Relaxed structures: amorphous SiO2/HfO2 with an oxide layer of 75% Dy and 25% Ga

Each slab has the added oxide between SiO2 below and HfO2 above. Learned potentials melted, quenched and relaxed it. DFT then relaxed only its middle, for up to 12 steps.

A slab (Dy6Ga2Hf24O108Si24), relaxed in r2SCAN:
164
Lattice="10.5 0 0 0 10.5 0 0 0 29" pbc="T T F"
O 6.974 1.133 5.125
O 1.548 0.157 5.349
O 4.211 0.313 5.306
O 9.504 0.503 5.315
O 8.792 3.213 5.315
Si 8.408 1.641 5.714
O 10.424 8.464 5.843
Si 5.689 0.572 5.976
Si 2.854 0.858 6.022
O 9.564 5.928 5.963
Si 0.152 10.073 6.009
O 3.076 2.492 6.097
O 7.142 5.053 6.242
Si 8.686 4.574 6.26
O 6.045 9.573 6.47
Si 9.586 7.378 6.74
O 8.088 7.968 6.84
O 4.683 4.481 6.859
O 5.433 1.809 7.013
Si 4.251 2.934 7.158
O 8.391 1.663 7.349
Si 5.97 5.375 7.306
O 5.741 6.997 7.385
Si 6.633 8.383 7.383
O 2.651 0.529 7.632
O 0.215 10.229 7.644
O 0.504 2.255 7.687
O 9.149 4.119 7.754
Si 9.465 2.589 8.151
Si 1.196 0.878 8.266
O 10.138 7.206 8.274
O 3.826 2.789 8.698
O 6.43 4.784 8.742
O 6.766 9.087 8.825
O 1.675 1.212 9.761
O 9.559 2.62 9.774
Si 0.099 6.727 9.801
Si 2.748 2.483 9.898
O 10.019 5.235 10.09
O 4.203 5.442 10.212
Si 5.86 5.363 10.195
O 1.696 6.571 10.2
O 1.61 3.63 10.259
O 6.303 6.94 10.322
Si 6.283 8.552 10.263
Si 10.493 3.757 10.543
O 4.849 9.282 10.452
O 9.801 7.731 10.847
O 1.972 9.323 11.021
O 3.756 2.087 11.081
Si 3.03 6.152 11.117
O 6.546 4.452 11.307
O 7.434 9.042 11.315
Si 3.511 9.087 11.357
O 3.652 7.515 11.772
Si 8.703 8.243 11.923
O 10.025 3.554 12.09
O 2.756 5.161 12.386
Si 3.564 1.422 12.537
O 3.7 10.263 12.538
Dy 7.837 3.617 12.715
O 8.123 7.015 12.802
O 2.002 1.583 12.936
Dy 1.14 10.075 12.904
O 9.416 9.285 12.989
O 7.487 1.402 13.057
O 4.565 2.165 13.536
Dy 0.592 2.948 13.938
Ga 8.609 0.294 13.967
Si 2.911 5.337 14.04
O 7.081 5.086 14.14
Ga 5.987 1.284 14.2
O 2.424 6.9 14.184
O 10.286 0.875 14.312
Si 7.703 6.558 14.291
O 5.382 10.152 14.593
O 1.861 4.355 14.742
O 4.338 5.144 14.735
O 9.344 3.842 14.902
O 1.51 9.234 14.879
O 9.18 6.51 15.114
O 6.783 7.517 15.201
Si 2.281 7.896 15.419
O 6.733 2.27 15.54
O 8.019 10.109 15.618
Dy 5.858 4.243 15.891
Dy 9.932 8.841 15.908
Si 9.255 5.036 15.958
Hf 5.58 8.928 15.99
O 3.759 8.097 16.106
O 1.068 7.343 16.372
O 7.79 5.121 16.687
Dy 7.667 1.166 17.305
O 10.177 5.048 17.285
O 5.581 10.419 17.527
O 9.981 10.204 17.618
O 5.704 2.649 17.906
O 5.698 5.349 17.925
O 9.262 7.658 17.853
O 5.929 7.877 17.938
O 2.454 0.076 17.962
O 9.515 2.362 17.958
O 2.422 2.543 18.034
O 2.524 5.352 17.99
Hf 7.514 6.551 18.178
Hf 4.123 1.313 18.335
Hf 0.812 6.511 18.252
Hf 0.732 1.226 18.361
O 2.471 7.79 18.376
Hf 4.104 6.542 18.493
O 7.712 10.297 19.192
Hf 9.428 9.143 19.419
Hf 9.414 3.739 19.457
Hf 5.949 3.879 19.506
Hf 2.4 3.963 19.504
O 7.812 5.098 19.462
Hf 5.99 9.275 19.492
Hf 2.445 9.303 19.581
O 0.59 5.018 19.677
O 0.642 10.366 19.846
O 4.26 10.408 19.785
O 4.166 5.095 19.889
O 0.515 7.799 19.911
O 7.638 7.828 19.929
O 0.669 2.526 19.971
O 4.184 2.567 19.968
O 7.639 2.66 19.966
O 4.323 7.869 20.011
O 2.414 3.734 21.626
O 5.926 3.732 21.629
O 9.422 3.734 21.629
O 2.418 8.982 21.621
O 5.926 8.982 21.623
O 9.421 8.982 21.622
O 2.417 1.205 21.821
O 5.922 1.204 21.818
O 9.419 1.206 21.823
O 2.42 6.454 21.821
O 5.918 6.452 21.817
O 9.418 6.453 21.822
Hf 0.668 2.321 22.112
Hf 4.169 2.319 22.105
Hf 7.671 2.323 22.11
Hf 0.668 7.568 22.103
Hf 4.17 7.569 22.106
Hf 7.669 7.57 22.104
Hf 2.418 4.982 23.213
Hf 5.919 4.985 23.212
Hf 9.418 4.983 23.215
Hf 2.418 10.23 23.208
Hf 5.921 10.233 23.208
Hf 9.419 10.23 23.209
O 0.668 0.876 23.639
O 4.17 0.878 23.631
O 7.668 0.88 23.637
O 0.671 3.686 23.589
O 4.166 3.687 23.577
O 7.674 3.688 23.587
O 0.667 6.13 23.636
O 4.17 6.13 23.639
O 7.665 6.131 23.636
O 0.671 8.933 23.578
O 4.17 8.937 23.576
O 7.672 8.937 23.579

A slab (Dy6Ga2Hf24O108Si24), relaxed in r2SCAN:
164
Lattice="10.5 0 0 0 10.5 0 0 0 29" pbc="T T F"
O 3.003 5.303 5.145
O 2.218 7.992 5.178
O 0.328 6.162 5.378
O 0.389 10.054 5.415
O 3.007 0.001 5.708
O 3.948 2.685 5.699
Si 1.937 6.441 5.683
O 8.006 0.011 5.836
O 5.602 4.932 5.925
O 9.13 8.247 5.904
Si 1.809 9.397 5.94
Si 4.059 4.326 5.991
O 8.254 5.712 6.143
Si 9.46 9.825 6.199
Si 9.542 6.713 6.256
Si 3.913 1.186 6.417
O 5.473 0.71 6.573
Si 6.841 5.403 6.922
Si 6.946 0.243 7.079
O 2.064 6.485 7.308
O 3.537 4.511 7.471
O 1.465 8.93 7.503
O 6.519 6.773 7.746
O 9.767 10.467 7.689
O 10.076 6.903 7.782
O 3.166 1.264 7.863
O 6.835 9.361 7.949
O 7.665 1.368 8.03
O 7.048 4.171 7.978
Si 1.074 7.456 8.143
Si 9.141 1.09 8.705
Si 6.793 7.977 8.805
O 10.055 2.446 8.941
Si 3.523 4.119 9.019
O 3.593 9.565 9.238
Si 3.001 0.575 9.335
O 2.16 3.266 9.302
O 4.93 3.394 9.326
Si 6.504 3.844 9.497
O 5.471 7.858 9.716
Si 0.62 3.29 9.799
O 1.085 7.336 9.752
O 8.036 7.925 9.835
O 1.488 0.403 9.943
O 3.379 5.473 9.906
O 0.167 4.82 9.954
O 9.365 0.487 10.238
O 3.908 1.321 10.44
O 7.458 2.932 10.372
O 6.342 5.237 10.374
Si 4.374 8.771 10.407
Si 0.447 6.199 10.736
Si 0.3 0.851 10.956
O 0.517 2.468 11.199
O 3.349 7.816 11.209
Si 3.205 6.23 11.305
O 9.579 6.599 11.447
Si 8.309 7.666 11.433
O 5.087 9.75 11.463
Si 4.631 0.77 11.794
O 1.67 5.917 11.849
Si 6.124 5.633 11.91
O 7.002 6.953 12.124
O 4.465 5.756 12.274
O 5.809 1.631 12.377
O 8.684 8.876 12.37
O 0.292 0.338 12.502
Dy 7.633 2.657 12.549
O 3.415 0.692 12.884
O 2.961 3.397 13.028
O 6.424 4.515 13.053
O 9.836 2.698 13.687
Si 3.022 1.96 13.783
Si 0.153 1.292 13.85
Hf 4.347 4.432 14.142
Dy 0.937 5.033 14.284
Dy 9.586 8.72 14.297
O 0.016 6.853 14.423
O 1.613 1.624 14.469
O 7.329 2.232 14.665
O 2.95 5.475 14.804
O 4.151 2.349 14.902
O 5.852 6.942 14.933
O 9.894 0.421 14.968
O 5.352 10.142 15.383
Ga 6.193 8.563 15.658
O 7.993 8.793 15.735
Hf 5.881 1.481 15.753
Ga 6.651 5.602 15.777
O 5.357 4.274 15.943
Dy 9.095 2.515 16.008
O 0.551 4.026 16.218
O 8.132 4.668 16.174
O 7.522 1.384 17.074
O 5.175 1.194 17.692
O 6.016 8.833 17.665
Dy 8.218 9.855 17.654
O 10.091 0.772 17.844
O 6.399 6.182 17.754
O 2.707 8.58 17.844
O 10.056 8.649 17.793
O 2.626 0.646 17.957
Hf 0.829 4.719 18.028
O 2.627 5.66 17.984
O 9.797 6.048 17.999
Dy 4.639 4.713 18.055
Hf 8.065 4.944 18.204
Hf 4.305 9.854 18.189
O 9.377 3.434 18.327
Hf 1.075 9.8 18.329
O 6.635 3.666 18.771
O 1.206 3.098 19.205
Hf 6.126 1.89 19.345
O 4.264 3.098 19.401
Hf 2.739 7.163 19.44
Hf 6.244 7.458 19.426
Hf 2.758 1.887 19.533
Hf 9.862 1.874 19.45
Hf 9.793 7.419 19.48
O 7.995 8.498 19.47
O 4.47 8.474 19.678
O 7.982 0.985 19.832
O 1.072 8.468 19.837
O 0.97 5.94 19.942
O 4.554 6.002 19.872
O 7.987 5.999 19.949
O 0.979 0.623 19.998
O 4.482 0.556 19.964
O 2.739 1.86 21.602
O 6.236 1.861 21.599
O 9.737 1.863 21.6
O 2.739 7.108 21.586
O 6.243 7.112 21.585
O 9.746 7.109 21.583
O 2.742 4.579 21.785
O 6.241 4.582 21.778
O 9.741 4.581 21.783
O 2.74 9.833 21.79
O 6.239 9.835 21.794
O 9.742 9.835 21.788
Hf 0.991 0.449 22.082
Hf 4.49 0.45 22.086
Hf 7.991 0.45 22.083
Hf 0.992 5.696 22.066
Hf 4.491 5.698 22.065
Hf 7.991 5.699 22.064
Hf 2.741 3.114 23.184
Hf 6.24 3.117 23.179
Hf 9.739 3.115 23.182
Hf 2.74 8.357 23.174
Hf 6.241 8.359 23.175
Hf 9.743 8.358 23.171
O 0.991 7.06 23.542
O 4.494 7.065 23.537
O 7.993 7.066 23.537
O 0.986 1.816 23.556
O 4.492 1.819 23.559
O 7.988 1.821 23.555
O 0.991 4.258 23.599
O 4.492 4.263 23.6
O 7.988 4.264 23.598
O 0.991 9.502 23.603
O 4.487 9.506 23.609
O 7.994 9.507 23.604

A slab (Dy6Ga2Hf24O108Si24), relaxed in r2SCAN:
164
Lattice="10.5 0 0 0 10.5 0 0 0 29" pbc="T T F"
O 7.656 1.917 5.34
O 2.867 2.865 5.304
O 5.545 3.432 5.271
O 0.218 3.483 5.266
O 0.972 0.906 5.403
O 0.403 8.743 5.46
O 8.999 10.304 5.459
O 10.279 6.094 5.577
O 8.203 4.44 5.675
Si 1.363 2.436 5.793
Si 7.058 3.302 5.888
Si 9.795 4.607 6.027
O 2.228 7.192 5.989
Si 0.024 10.211 5.981
Si 7.805 0.562 6.204
Si 4.264 2.882 6.15
Si 0.621 7.326 6.2
O 6.435 10.212 6.2
O 4.045 9.175 6.45
O 4.459 1.349 6.679
Si 3.308 7.849 6.998
Si 5.028 10.358 6.983
O 4.31 6.599 7.288
O 1.403 2.57 7.414
O 4.238 3.925 7.408
O 6.815 3.069 7.458
O 10.083 4.404 7.638
O 0.079 10.281 7.618
O 8.265 0.832 7.749
O 2.075 5.135 7.819
O 0.199 7.421 7.784
Si 3.682 5.298 8.041
Si 1.043 3.939 8.214
O 2.537 8.238 8.387
O 5.268 10.115 8.562
Si 9.358 0.05 8.671
Si 1.135 7.783 9.043
Si 6.911 3.067 9.085
O 8.484 9.315 9.228
O 3.808 5.38 9.634
O 6.403 1.668 9.708
O 0.985 3.384 9.725
O 8.381 3.382 9.674
O 10.109 0.987 9.819
O 6.002 4.215 9.78
Si 5.576 0.315 9.979
O 1.399 6.497 9.974
O 0.449 8.831 10.07
O 7.283 7.228 10.432
Si 0.48 2.112 10.637
Si 7.707 8.766 10.551
Si 4.707 4.575 10.685
O 4.203 0.678 10.754
O 9.778 5.303 10.814
O 6.453 9.768 10.855
Si 8.918 3.961 11.101
O 4.018 3.249 11.282
Si 0.639 5.993 11.284
O 1.855 1.645 11.428
Si 10.423 8.785 11.632
Si 3.481 1.794 11.704
O 9.918 2.799 11.69
Ga 6.941 6.066 11.78
O 8.8 8.932 11.762
O 5.111 5.603 11.873
O 7.756 4.461 12.097
O 1.609 5.007 12.091
O 0.282 7.287 12.219
O 0.636 9.912 12.447
O 3.79 1.348 13.25
O 6.591 7.133 13.256
Ga 4.755 7.073 13.513
Si 2.247 5.128 13.569
O 4.167 8.951 13.621
Dy 2.265 10.189 13.677
O 3.084 6.476 13.758
O 2.941 3.77 14.01
O 0.942 5.208 14.634
Dy 7.515 8.164 14.952
O 1.051 8.724 15.041
O 1.133 1.036 15.066
Si 4.72 9.165 15.16
O 6.051 10.132 15.22
Dy 5.052 1.802 15.297
O 5.209 7.631 15.431
O 8.868 9.894 15.404
Dy 1.571 3.102 15.502
Hf 0.56 6.909 15.704
O 9.01 6.85 15.666
O 3.58 10.085 15.912
O 7.09 2.296 16.04
Hf 0.164 10.179 16.14
O 3.514 2.845 16.398
O 2.158 6.646 16.809
Dy 7.564 0.272 16.854
Dy 8.494 3.438 17.251
O 7.421 8.438 17.348
O 9.685 1.348 17.382
O 10.084 5.311 17.427
O 10.312 8.271 17.412
O 7.423 5.294 17.537
O 5.143 1.103 17.574
O 1.292 3.328 17.805
O 4.747 5.065 17.766
Hf 8.672 6.877 17.815
O 4.804 8.6 17.804
O 1.39 10.339 17.837
Hf 3.667 6.831 18.027
Hf 3.51 10.265 18.078
Hf 3.36 3.468 18.259
Hf 0.632 1.542 19.003
O 2.707 1.583 18.977
O 7.237 3.133 18.981
O 2.542 5.24 19.044
O 2.608 8.434 18.958
Hf 0.605 4.951 19.13
O 7.253 10.45 19.078
Hf 6.215 5.09 19.17
Hf 6.265 8.596 19.203
Hf 0.692 8.673 19.201
Hf 6.05 1.534 19.344
O 7.411 6.89 19.467
O 10.206 6.827 19.608
O 4.798 3.298 19.735
O 10.111 3.268 19.698
O 4.902 6.793 19.735
O 4.747 10.287 19.78
O 10.229 10.339 19.774
O 0.79 1.554 21.387
O 6.039 1.553 21.385
O 0.791 5.055 21.388
O 6.041 5.056 21.387
O 0.791 8.554 21.387
O 6.041 8.554 21.388
O 3.512 1.552 21.581
O 8.763 1.552 21.581
O 3.512 5.051 21.582
O 8.763 5.051 21.583
O 3.513 8.55 21.583
O 8.762 8.551 21.582
Hf 4.626 3.301 21.87
Hf 9.878 3.301 21.871
Hf 4.627 6.801 21.872
Hf 9.877 6.802 21.871
Hf 4.626 10.301 21.87
Hf 9.876 10.301 21.869
Hf 2.04 1.55 22.971
Hf 7.29 1.55 22.971
Hf 2.04 5.05 22.973
Hf 7.291 5.05 22.972
Hf 2.041 8.548 22.972
Hf 7.29 8.549 22.971
O 0.744 3.304 23.345
O 5.995 3.304 23.343
O 0.744 6.805 23.347
O 5.994 6.804 23.346
O 0.745 10.303 23.344
O 5.994 10.305 23.343
O 3.186 3.3 23.396
O 8.436 3.299 23.395
O 3.185 6.797 23.395
O 8.435 6.799 23.394
O 3.186 10.299 23.393
O 8.436 10.299 23.393

A slab (Dy6Ga2Hf24O108Si24), relaxed in r2SCAN:
164
Lattice="10.5 0 0 0 10.5 0 0 0 29" pbc="T T F"
O 1.528 5.65 5.367
O 10.086 7.745 5.467
O 4.692 8.739 5.508
O 2.846 0.21 5.616
O 0.362 1.265 5.642
O 2.357 2.89 5.569
O 7.409 8.107 5.555
O 3.949 4.829 5.992
Si 0.961 7.053 6.049
O 2.122 8.178 5.987
O 8.904 10.155 6.036
Si 1.901 1.433 6.13
Si 2.369 4.428 6.122
Si 8.849 8.543 6.188
Si 3.306 9.261 6.214
O 8.444 2.309 6.268
O 6.804 4.389 6.281
Si 5.981 8.136 6.318
Si 9.491 1.085 6.488
Si 5.364 5.053 6.762
O 5.612 6.641 6.802
Si 8.04 3.655 7.091
O 9.398 4.539 7.343
O 1.598 4.3 7.578
O 0.579 6.617 7.566
O 6.166 9.104 7.626
O 1.927 1.31 7.763
O 8.875 8.168 7.762
O 3.611 9.394 7.814
O 9.86 1.13 8.075
Si 0.256 5.11 8.081
O 5.057 4.369 8.193
O 7.438 3.297 8.568
Si 4.966 9.235 8.705
Si 0.757 1.27 8.88
Si 8.532 8.782 9.24
Si 6.24 4.19 9.266
O 6.793 5.714 9.376
O 5.35 0.044 9.608
O 5.018 7.872 9.611
O 7.956 10.278 9.62
O 0.476 5.319 9.698
O 1.23 10.41 9.722
O 9.972 8.543 9.839
O 0.486 2.351 10.03
Si 6.276 7.003 10.233
O 7.58 7.905 10.153
O 1.796 7.695 10.31
Si 0.84 9.031 10.444
Si 6.683 0.211 10.558
O 5.609 3.741 10.656
Si 1.321 6.195 10.798
O 7.02 1.658 11.215
O 2.629 5.49 11.496
Si 0.327 2.317 11.653
O 6.051 6.522 11.737
O 6.329 9.838 11.901
O 0.23 6.502 12.025
O 0.457 9.191 12.028
O 0.565 3.804 12.126
Ga 6.089 4.765 12.057
O 4.027 0.569 12.312
O 1.406 1.276 12.296
O 9.372 1.858 12.26
Si 7.81 2.308 12.477
O 3.199 3.098 12.565
O 7.71 3.958 12.582
Si 2.88 1.55 12.887
Si 3.009 4.682 12.868
Si 10.457 7.92 12.885
Si 5.044 9.925 12.885
O 4.401 8.473 13.133
O 4.644 4.908 13.332
O 8.984 7.691 13.47
Dy 10.225 4.863 13.662
O 7.336 1.795 13.955
O 1.977 5.104 14.081
O 0.947 7.827 14.136
O 2.911 1.38 14.512
O 5.415 10.273 14.487
O 0.039 2.968 15.039
Ga 5.318 5.468 15.008
O 6.441 7.001 15.122
Hf 4.772 8.307 15.084
O 3.823 6.458 15.398
Dy 8.79 1.517 15.544
Dy 5.363 1.824 15.626
Hf 1.869 7.011 15.6
Dy 8.54 7.661 15.555
O 2.921 8.764 15.629
O 6.201 4.066 15.732
O 10.204 6.008 15.692
Hf 1.713 2.276 15.864
O 9.529 10.006 15.9
O 3.471 3.208 16.295
O 7.093 0.814 16.643
O 1.345 0.73 17.125
O 8.616 3.479 17.209
O 5.084 8.545 17.257
O 4.645 0.644 17.402
Hf 10.074 4.826 17.366
O 1.721 5.849 17.399
O 8.272 6.113 17.438
O 1.092 8.283 17.353
O 1.104 3.426 17.566
Dy 3.018 9.658 17.607
Hf 6.82 4.487 17.66
O 4.9 5.586 17.668
O 8.232 8.768 17.669
Hf 10.138 9.628 17.805
Hf 3.186 4.446 17.886
Hf 6.478 9.882 17.906
O 5.784 2.987 18.26
Dy 1.266 1.829 19.137
Hf 1.356 7.026 19.125
Hf 4.854 7.031 19.115
O 3.114 8.094 19.125
Hf 4.692 1.647 19.208
O 3.182 3.009 19.219
Hf 8.231 7.191 19.185
O 10.196 5.506 19.305
O 10.073 8.099 19.33
O 10.163 0.341 19.364
O 6.487 8.191 19.388
O 6.7 5.594 19.52
O 3.005 0.402 19.552
O 6.313 0.372 19.572
O 3.048 5.647 19.615
O 1.305 1.519 21.238
O 4.806 1.518 21.24
O 8.308 1.52 21.239
O 1.308 6.767 21.238
O 4.806 6.768 21.235
O 8.306 6.77 21.237
O 1.31 4.242 21.434
O 4.808 4.241 21.435
O 8.308 4.243 21.433
O 1.312 9.492 21.436
O 4.809 9.491 21.435
O 8.308 9.493 21.434
Hf 3.061 0.106 21.725
Hf 6.559 0.107 21.724
Hf 10.06 0.106 21.722
Hf 3.059 5.356 21.722
Hf 6.558 5.356 21.721
Hf 10.059 5.356 21.72
Hf 1.309 2.77 22.823
Hf 4.809 2.771 22.824
Hf 8.309 2.771 22.823
Hf 1.31 8.02 22.822
Hf 4.808 8.018 22.822
Hf 8.307 8.02 22.822
O 3.056 1.478 23.195
O 6.558 1.478 23.195
O 10.059 1.474 23.195
O 6.559 3.918 23.249
O 10.059 3.916 23.245
O 3.061 6.727 23.192
O 6.557 6.727 23.192
O 10.057 6.724 23.192
O 10.059 9.164 23.245
O 3.059 3.919 23.252
O 3.059 9.168 23.254
O 6.558 9.167 23.25

A slab (Dy6Ga2Hf24O108Si24), relaxed in r2SCAN:
164
Lattice="10.5 0 0 0 10.5 0 0 0 29" pbc="T T F"
O 2.196 9.582 5.205
O 3.457 1.497 5.344
O 4.907 9.695 5.363
O 2.229 6.995 5.49
O 3.56 4.339 5.587
O 10.252 8.343 5.72
Si 3.481 10.419 5.775
Si 1.383 8.343 5.923
O 7.583 8.795 5.975
Si 3.714 2.834 6.274
Si 2.72 5.62 6.253
Si 6.082 9.27 6.44
O 10.402 2.577 6.485
O 9.355 0.16 6.56
O 1.267 4.969 6.574
Si 9.071 9.065 6.631
O 5.261 2.635 6.794
Si 0.986 3.529 7.248
O 6.335 0.138 7.255
Si 9.438 1.567 7.341
O 5.471 8.047 7.303
O 2.467 2.821 7.371
O 3.37 10.364 7.415
O 7.912 2.169 7.493
O 3.667 6.087 7.5
O 1.453 8.596 7.529
Si 6.341 1.71 7.61
O 9.073 8.654 8.219
Si 4.519 7.212 8.312
Si 2.511 9.425 8.433
O 0.241 3.894 8.622
O 10.253 1.353 8.735
O 9.43 6.233 8.96
O 3.45 8.221 9.023
O 6.063 1.766 9.255
Si 8.911 7.67 9.443
O 5.296 6.426 9.466
O 1.78 10.252 9.571
Si 10.338 5.042 9.722
Si 0.697 0.935 9.948
O 7.453 7.578 10.116
O 1.617 2.182 10.367
O 9.926 8.29 10.513
O 1.075 5.69 10.664
Si 6.058 7.072 10.737
Si 6.286 2.277 10.781
O 5.811 3.821 10.81
O 9.432 4.262 10.816
O 10.133 0.386 10.997
O 5.306 8.371 11.336
O 7.796 2.333 11.392
Dy 3.109 2.264 11.755
O 5.296 1.573 11.9
Si 8.886 3.358 12.024
O 5.965 5.997 11.974
Si 1.714 6.319 12.049
O 3.203 6.931 11.974
O 3.651 4.273 12.133
Si 9.861 8.069 12.077
Si 5.238 4.54 12.162
O 8.792 6.863 12.318
O 3.213 9.544 12.35
O 0.848 7.634 12.539
Si 4.146 8.182 12.469
Ga 10.111 0.556 12.753
O 1.51 0.971 12.925
O 9.927 2.474 12.89
O 9.493 9.26 13.07
O 8.416 4.419 13.211
O 1.467 5.377 13.387
Si 2.58 10.427 13.514
O 5.709 3.86 13.622
Si 8.534 5.98 13.628
O 4.764 8.074 13.929
O 3.622 1.108 14.028
O 7.353 1.093 13.995
Hf 5.581 1.75 14.204
O 7.288 6.368 14.54
O 9.813 6.347 14.614
O 10.196 0.451 14.689
Dy 0.427 2.525 14.944
Si 0.866 5.786 14.871
O 2.158 9.628 14.859
Ga 8.439 0.596 15.327
Dy 10.423 8.793 15.268
Dy 6.389 8.389 15.372
O 5.276 10.466 15.546
O 0.85 4.464 15.739
Dy 6.244 4.76 15.68
O 1.427 7.062 15.693
O 8.33 9.324 15.705
O 5.419 2.679 16.019
O 8.991 2.229 16.106
Hf 3.446 0.086 16.174
O 1.898 1.584 16.277
O 5.823 6.633 16.618
O 0.287 9.094 17.518
O 3.568 9.037 17.641
O 7.051 3.878 17.787
Dy 1.803 7.5 17.848
O 6.588 8.932 17.802
O 3.727 1.093 17.923
O 7.026 1.195 17.892
O 3.573 3.601 17.979
O 3.588 6.337 18.034
Hf 8.658 2.402 18.058
O 0.089 3.229 18.091
Hf 1.954 2.343 18.163
Hf 5.367 2.329 18.192
Hf 5.162 7.546 18.27
O 9.131 0.726 19.04
O 8.905 5.846 19.118
O 1.663 0.722 19.309
O 1.514 5.894 19.29
Hf 7.119 10.102 19.287
Hf 0.018 9.806 19.375
Hf 10.489 4.707 19.522
Hf 3.515 4.933 19.451
Hf 7.188 4.949 19.538
Hf 3.568 10.168 19.498
O 5.547 6.078 19.579
O 5.353 0.764 19.664
O 8.678 3.413 19.942
O 5.348 3.534 19.882
O 1.853 8.726 19.872
O 5.128 8.76 19.949
O 8.767 8.857 19.93
O 1.894 3.497 19.967
O 0.044 4.667 21.583
O 3.543 4.665 21.584
O 7.045 4.667 21.583
O 0.044 9.915 21.565
O 3.54 9.914 21.565
O 7.042 9.915 21.567
O 0.045 2.144 21.774
O 3.548 2.141 21.773
O 7.047 2.143 21.775
O 0.044 7.388 21.766
O 3.545 7.389 21.768
O 7.045 7.388 21.767
Hf 1.795 8.506 22.05
Hf 5.295 8.506 22.049
Hf 8.795 8.504 22.05
Hf 1.797 3.258 22.069
Hf 5.296 3.257 22.07
Hf 8.795 3.259 22.069
Hf 0.046 0.669 23.153
Hf 3.546 0.667 23.152
Hf 7.047 0.669 23.154
Hf 0.044 5.925 23.163
Hf 3.544 5.926 23.163
Hf 7.044 5.925 23.164
O 1.793 4.633 23.538
O 5.295 4.634 23.538
O 8.793 4.633 23.539
O 1.796 9.88 23.518
O 5.293 9.88 23.516
O 8.798 9.878 23.517
O 1.796 1.819 23.589
O 5.298 1.818 23.592
O 8.796 1.818 23.591
O 1.794 7.075 23.583
O 5.294 7.076 23.585
O 8.794 7.074 23.585

A slab (Dy6Ga2Hf24O108Si24), relaxed in r2SCAN:
164
Lattice="10.5 0 0 0 10.5 0 0 0 29" pbc="T T F"
O 2.8 1.732 5.206
O 3.78 4.45 5.299
O 2.109 9.531 5.438
O 5.702 6.305 5.554
O 2.849 6.98 5.631
Si 4.111 5.93 5.95
Si 3.501 2.99 5.988
O 8.087 7.658 6.024
Si 2.239 0.499 6.136
O 0.204 7.961 6.336
Si 1.842 8.138 6.28
O 8.111 5.045 6.427
Si 7.133 6.383 6.426
O 4.866 2.257 6.478
O 9.102 10.183 6.541
O 0.777 1.049 6.563
Si 9.228 8.556 6.794
O 8.94 2.442 6.851
Si 9.775 1.052 7.151
O 2.535 3.349 7.253
O 3.264 0.193 7.418
Si 8.142 3.76 7.452
O 4.159 5.885 7.574
O 6.579 3.515 7.73
O 2.259 8.384 7.849
Si 5.511 2.351 7.952
O 6.653 6.576 7.968
O 4.837 8.443 7.982
Si 3.508 9.333 8.312
Si 5.133 6.892 8.417
O 8.918 8.432 8.384
O 6.283 1.079 8.598
O 9.939 0.973 8.77
Si 2.794 3.078 8.822
O 4.367 2.756 9.021
O 8.663 4.085 8.963
O 1.974 1.738 9.354
O 2.476 4.427 9.651
Si 0.409 1.787 9.797
O 3.611 9.852 9.827
O 0.228 3.377 9.86
Si 8.61 8.571 9.962
Si 6.862 0.802 10.071
O 5.149 6.702 10.07
O 7.793 9.984 10.205
O 7.639 2.171 10.382
Si 8.061 3.742 10.416
O 0.344 5.899 10.487
Si 1.155 4.494 10.633
O 7.666 7.387 10.556
O 6.902 4.813 10.72
O 10.03 8.445 10.73
Si 6.517 6.352 11.02
O 5.597 0.752 11.102
O 2.142 7.695 11.142
Si 4.083 10.485 11.242
O 10.394 1.263 11.264
Si 0.599 7.313 11.258
O 9.024 3.644 11.727
O 3.144 0.95 12.075
O 1.586 4.092 12.102
Si 9.419 2.12 12.249
O 4.653 9.303 12.203
Dy 3.884 7.344 12.302
O 6.055 6.5 12.565
O 0.24 7.062 12.849
O 8.067 1.487 12.959
Dy 2.18 2.456 13.436
Dy 5.899 0.458 13.532
O 10.251 2.396 13.618
O 4.183 3.186 13.787
O 2.675 7.578 14.057
Si 1.073 7.386 14.19
O 6.816 3.675 14.274
O 7.279 9.541 14.453
Hf 8.521 2.63 14.698
O 0.598 8.792 14.833
Si 5.279 3.394 14.922
Dy 6.964 5.912 14.88
O 4.66 9.837 14.863
O 1.96 1.015 15.249
O 9.223 4.477 15.275
O 0.827 6.21 15.293
O 1.365 3.668 15.471
O 5.502 1.893 15.581
Dy 9.176 9.335 15.629
Dy 2.72 9.507 15.609
O 8.639 1.116 15.84
Si 0.25 4.773 15.763
O 5.176 4.77 15.789
Ga 6.056 9.1 15.777
O 8.393 7.249 15.942
O 5.658 7.34 15.935
Ga 1.708 2.173 16.622
O 3.108 7.869 17.268
O 6.66 10.086 17.277
O 3.359 2.533 17.401
O 0.059 5.093 17.4
O 3.673 10.409 17.42
O 0.058 2.392 17.512
O 6.995 5.418 17.524
O 10.051 10.2 17.45
Hf 5.097 1.4 17.626
Hf 4.983 6.274 17.557
O 7.05 2.381 17.655
O 3.247 5.269 17.653
O 10.494 7.667 17.674
Hf 8.786 6.493 17.797
Hf 8.837 1.34 17.911
Hf 1.688 6.61 17.991
O 5.232 7.962 18.8
O 8.335 8.004 18.946
Hf 3.378 9.246 19.014
Hf 3.378 3.799 19.102
Hf 6.961 3.905 19.055
Hf 0.025 9.198 19.105
Hf 6.768 9.227 19.137
O 5.153 2.76 19.172
Hf 0.066 3.767 19.163
O 8.78 2.792 19.368
O 5.2 5.266 19.439
O 1.765 7.958 19.444
O 8.581 0.038 19.522
O 5.154 0.059 19.514
O 1.722 2.801 19.489
O 8.74 5.29 19.49
O 1.633 10.414 19.475
O 1.553 5.325 19.565
O 3.406 4.148 21.192
O 6.906 4.147 21.194
O 10.405 4.149 21.196
O 3.406 9.396 21.193
O 6.905 9.397 21.194
O 10.404 9.398 21.192
O 3.406 1.424 21.389
O 6.906 1.425 21.39
O 10.405 1.425 21.39
O 3.406 6.675 21.39
O 6.907 6.674 21.39
O 10.407 6.676 21.386
Hf 1.655 0.312 21.675
Hf 5.156 0.311 21.677
Hf 8.655 0.313 21.677
Hf 1.655 5.562 21.678
Hf 5.156 5.562 21.678
Hf 8.656 5.562 21.677
Hf 3.406 2.898 22.776
Hf 6.906 2.899 22.778
Hf 10.406 2.898 22.778
Hf 3.406 8.148 22.777
Hf 6.907 8.147 22.777
Hf 10.406 8.147 22.776
O 1.659 4.192 23.15
O 1.654 9.442 23.148
O 1.655 1.751 23.2
O 5.156 1.752 23.202
O 8.656 1.753 23.202
O 5.152 4.192 23.151
O 8.653 4.194 23.152
O 1.655 7.002 23.202
O 5.157 7.002 23.202
O 8.658 7.001 23.202
O 5.155 9.442 23.15
O 8.655 9.442 23.15
